Relaxed structures: Pnma LaAsTe(001) on Pmn21 Cu2HgSiS4(010)

3 cells of LaAsTe(001) on 2 of Cu2HgSiS4(010), with [100] along [100]; the film is strained by −0.4% and −4.0% in the plane and +2.1% along its normal. The learned potential PET-MAD placed the film on the substrate, for up to three pairs of terminations. DFT then relaxed up to 6 Å on each side of the interface, with the rest of the substrate held and the rest of the film rigid, and the same atoms of each slab alone.

The interface (30 As, 32 Cu, 16 Hg, 30 La, 64 S, 16 Si and 30 Te atoms), relaxed in r2SCAN+rVV10:
218
Lattice="0 7.58 0 -12.498 0 0 0 0 64" pbc="T T F"
S -7.129 1.705 6.711
S -0.88 1.705 6.711
S -7.134 5.898 6.703
S -0.885 5.898 6.703
S -10.461 0.006 7.342
S -4.212 0.006 7.342
Cu -9.2 1.817 7.476
Cu -2.951 1.817 7.476
Cu -9.204 5.772 7.469
Cu -2.955 5.772 7.469
Si -6.332 0.009 7.713
Si -0.083 0.009 7.713
Hg -6.313 3.809 7.889
Hg -0.064 3.809 7.889
S -9.999 3.794 8.105
S -3.75 3.794 8.105
Hg -9.321 0.004 9.8
S -6.771 0.001 9.837
Hg -3.072 0.004 9.8
S -0.522 0.001 9.837
Si -9.4 3.795 10.163
Si -3.151 3.795 10.163
S -7.271 3.791 10.321
S -1.022 3.791 10.321
Cu -12.497 1.874 11.02
Cu -6.248 1.874 11.02
Cu -12.494 5.706 11.017
Cu -6.245 5.706 11.017
S -10.223 2.069 11.13
S -3.973 2.069 11.13
S -10.219 5.523 11.13
S -3.97 5.523 11.13
S -7.096 1.689 13.155
S -0.847 1.689 13.155
S -7.096 5.891 13.155
S -0.847 5.891 13.155
Cu -9.366 1.909 13.252
Cu -3.117 1.909 13.252
Cu -9.366 5.671 13.252
Cu -3.117 5.671 13.252
S -10.392 0 13.983
S -4.143 0 13.983
Si -6.273 0 14.18
Si -0.024 0 14.18
Hg -12.456 3.79 14.364
S -9.921 3.79 14.433
Hg -6.207 3.79 14.364
S -3.671 3.79 14.433
Hg -9.332 0 16.331
S -6.796 0 16.262
Hg -3.083 0 16.331
S -0.547 0 16.262
Si -9.398 3.79 16.515
Si -3.149 3.79 16.515
S -7.268 3.79 16.712
S -1.019 3.79 16.712
Cu -12.49 1.881 17.443
Cu -6.241 1.881 17.443
Cu -12.49 5.699 17.443
Cu -6.241 5.699 17.443
S -10.221 2.101 17.54
S -3.972 2.101 17.54
S -10.221 5.479 17.54
S -3.972 5.479 17.54
S -7.096 1.689 19.575
S -0.847 1.689 19.575
S -7.096 5.891 19.575
S -0.847 5.891 19.575
Cu -9.366 1.909 19.672
Cu -3.117 1.909 19.672
Cu -9.366 5.671 19.672
Cu -3.117 5.671 19.672
S -10.392 0 20.402
S -4.143 0 20.402
Si -6.273 0 20.6
Si -0.024 0 20.6
Hg -12.456 3.79 20.784
Hg -6.207 3.79 20.784
S -9.921 3.79 20.853
S -3.671 3.79 20.853
S -6.796 0 22.681
S -0.547 0 22.681
Hg -9.332 0 22.751
Hg -3.083 0 22.751
Si -9.398 3.79 22.934
Si -3.149 3.79 22.934
S -7.268 3.79 23.132
S -1.019 3.79 23.132
Cu -12.49 1.881 23.863
Cu -6.241 1.881 23.863
Cu -12.49 5.699 23.863
Cu -6.241 5.699 23.863
S -10.221 2.101 23.96
S -3.972 2.101 23.96
S -10.221 5.479 23.96
S -3.972 5.479 23.96
S -7.107 1.691 25.953
S -0.83 1.72 25.959
S -7.123 5.891 26.014
S -0.865 5.931 25.972
Cu -3.11 1.748 26.069
Cu -9.373 1.773 26.077
Cu -9.417 5.721 26.121
Cu -3.161 5.723 26.122
Si -6.215 0.019 26.97
Si -0.025 0.041 27.041
Hg -6.115 3.797 27.047
S -10.386 7.572 27.025
S -4.136 7.563 27.03
Hg -12.472 3.844 27.122
S -9.884 3.721 27.155
S -3.568 3.699 27.178
S -0.947 0.107 28.929
S -6.916 0.177 29.032
Si -9.589 3.915 29.242
Si -3.308 3.857 29.291
Cu -0.416 5.617 29.549
Cu -6.445 2.271 29.557
Hg -9.352 0.08 29.704
S -7.486 4.192 29.72
Cu -12.423 1.894 29.795
S -3.88 5.738 29.932
S -10.719 5.534 29.965
S -1.286 3.661 30.059
Cu -6.097 6.01 30.225
S -10.333 2.346 30.494
S -4.424 2.489 30.498
Hg -3.158 0.602 31.579
La -11.597 4.355 32.575
Te -1.018 6.891 32.632
La -3.35 4.56 32.651
Te -5.614 6.877 32.683
La -7.549 4.396 32.773
Te -9.519 6.881 32.812
As -7.551 1.603 33.905
As -11.661 1.653 33.915
As -3.329 1.807 34.075
As -9.614 3.046 34.734
As -5.426 3.126 34.745
As -1.221 3.152 34.734
Te -11.681 5.403 35.83
La -5.445 0.285 35.946
La -1.244 0.289 35.939
Te -7.5 5.414 35.915
Te -3.343 5.466 35.877
La -9.593 0.257 35.96
La -9.592 4.079 37.946
La -5.426 4.079 37.946
La -1.26 4.079 37.946
Te -11.674 1.65 37.987
Te -7.508 1.65 37.987
Te -3.342 1.65 37.987
As -9.592 6.876 39.175
As -5.426 6.876 39.175
As -1.26 6.876 39.175
As -11.675 5.462 39.981
As -7.509 5.462 39.981
As -3.343 5.462 39.981
La -11.675 0.678 41.211
La -7.509 0.678 41.211
La -3.343 0.678 41.211
Te -9.591 3.107 41.169
Te -5.426 3.107 41.169
Te -1.259 3.107 41.169
La -11.674 4.467 43.234
La -7.508 4.467 43.234
La -3.342 4.467 43.234
Te -9.592 6.897 43.275
Te -5.426 6.897 43.275
Te -1.26 6.897 43.275
As -11.675 1.671 44.463
As -7.509 1.671 44.463
As -3.343 1.671 44.463
As -9.592 3.084 45.269
As -5.426 3.084 45.269
As -1.26 3.084 45.269
La -9.592 0.289 46.499
La -5.426 0.289 46.499
La -1.26 0.289 46.499
Te -11.674 5.439 46.458
Te -7.508 5.439 46.458
Te -3.342 5.439 46.458
La -9.592 4.079 48.522
La -5.426 4.079 48.522
La -1.26 4.079 48.522
Te -11.674 1.65 48.563
Te -7.508 1.65 48.563
Te -3.342 1.65 48.563
As -9.592 6.876 49.751
As -5.426 6.876 49.751
As -1.26 6.876 49.751
As -11.675 5.462 50.557
As -7.509 5.462 50.557
As -3.343 5.462 50.557
Te -9.591 3.107 51.745
Te -5.426 3.107 51.745
Te -1.259 3.107 51.745
La -11.675 0.678 51.787
La -7.509 0.678 51.787
La -3.343 0.678 51.787
Te -9.591 6.775 53.7
Te -5.425 6.775 53.7
Te -1.259 6.775 53.7
La -11.674 4.407 53.906
La -7.508 4.407 53.906
La -3.342 4.407 53.906
As -11.675 1.683 55.081
As -7.508 1.683 55.081
As -3.342 1.683 55.081
As -9.594 2.996 55.982
As -5.428 2.996 55.982
As -1.262 2.996 55.982
La -9.585 0.002 56.697
La -5.419 0.002 56.697
La -1.253 0.002 56.697
Te -11.671 5.395 57.291
Te -7.505 5.395 57.291
Te -3.339 5.395 57.291

The strained slab of Pnma LaAsTe(001) alone (30 As, 30 La and 30 Te atoms), relaxed in r2SCAN+rVV10:
90
Lattice="0 7.58 0 -12.498 0 0 0 0 38.4" pbc="T T F"
Te -9.645 7.018 6.861
Te -5.48 7.017 6.86
Te -1.313 7.017 6.86
La -11.728 4.769 7.331
La -7.562 4.769 7.331
La -3.396 4.769 7.331
As -11.728 1.78 8.115
As -7.562 1.78 8.115
As -3.396 1.78 8.115
As -9.646 3.142 9.045
As -5.479 3.143 9.045
As -1.314 3.143 9.045
La -9.645 0.372 10.196
La -5.479 0.372 10.196
La -1.313 0.372 10.196
Te -11.728 5.573 10.344
Te -7.562 5.573 10.344
Te -3.396 5.573 10.344
Te -11.728 1.677 12.319
Te -7.562 1.677 12.319
Te -3.396 1.677 12.319
La -9.645 4.106 12.279
La -5.479 4.106 12.279
La -1.313 4.106 12.279
As -9.646 6.903 13.508
As -5.48 6.903 13.508
As -1.314 6.903 13.508
As -11.729 5.489 14.314
As -7.563 5.489 14.314
As -3.397 5.489 14.314
La -11.728 0.704 15.544
La -7.562 0.704 15.544
La -3.396 0.704 15.544
Te -9.645 3.134 15.502
Te -5.479 3.134 15.502
Te -1.313 3.134 15.502
La -11.728 4.494 17.566
La -7.562 4.494 17.566
La -3.396 4.494 17.566
Te -9.645 6.924 17.607
Te -5.479 6.924 17.607
Te -1.313 6.924 17.607
As -11.729 1.698 18.795
As -7.563 1.698 18.795
As -3.397 1.698 18.795
As -9.646 3.111 19.601
As -5.48 3.111 19.601
As -1.314 3.111 19.601
La -9.645 0.315 20.832
La -5.479 0.315 20.832
La -1.313 0.315 20.832
Te -11.728 5.466 20.79
Te -7.562 5.466 20.79
Te -3.396 5.466 20.79
Te -11.728 1.677 22.895
Te -7.562 1.677 22.895
Te -3.396 1.677 22.895
La -9.645 4.106 22.855
La -5.479 4.106 22.855
La -1.313 4.106 22.855
As -9.646 6.903 24.084
As -5.48 6.903 24.084
As -1.314 6.903 24.084
As -11.729 5.489 24.89
As -7.563 5.489 24.89
As -3.397 5.489 24.89
La -11.728 0.704 26.12
La -7.562 0.704 26.12
La -3.396 0.704 26.12
Te -9.645 3.134 26.078
Te -5.479 3.134 26.078
Te -1.313 3.134 26.078
Te -9.645 6.802 28.032
Te -5.479 6.802 28.032
Te -1.313 6.802 28.032
La -11.728 4.433 28.239
La -7.562 4.433 28.239
La -3.396 4.433 28.239
As -11.728 1.71 29.413
As -7.562 1.71 29.413
As -3.396 1.71 29.413
As -9.648 3.023 30.314
As -5.482 3.023 30.314
As -1.316 3.023 30.314
La -9.639 0.028 31.029
La -5.473 0.028 31.029
La -1.307 0.028 31.029
Te -11.725 5.422 31.623
Te -7.559 5.422 31.623
Te -3.393 5.422 31.623
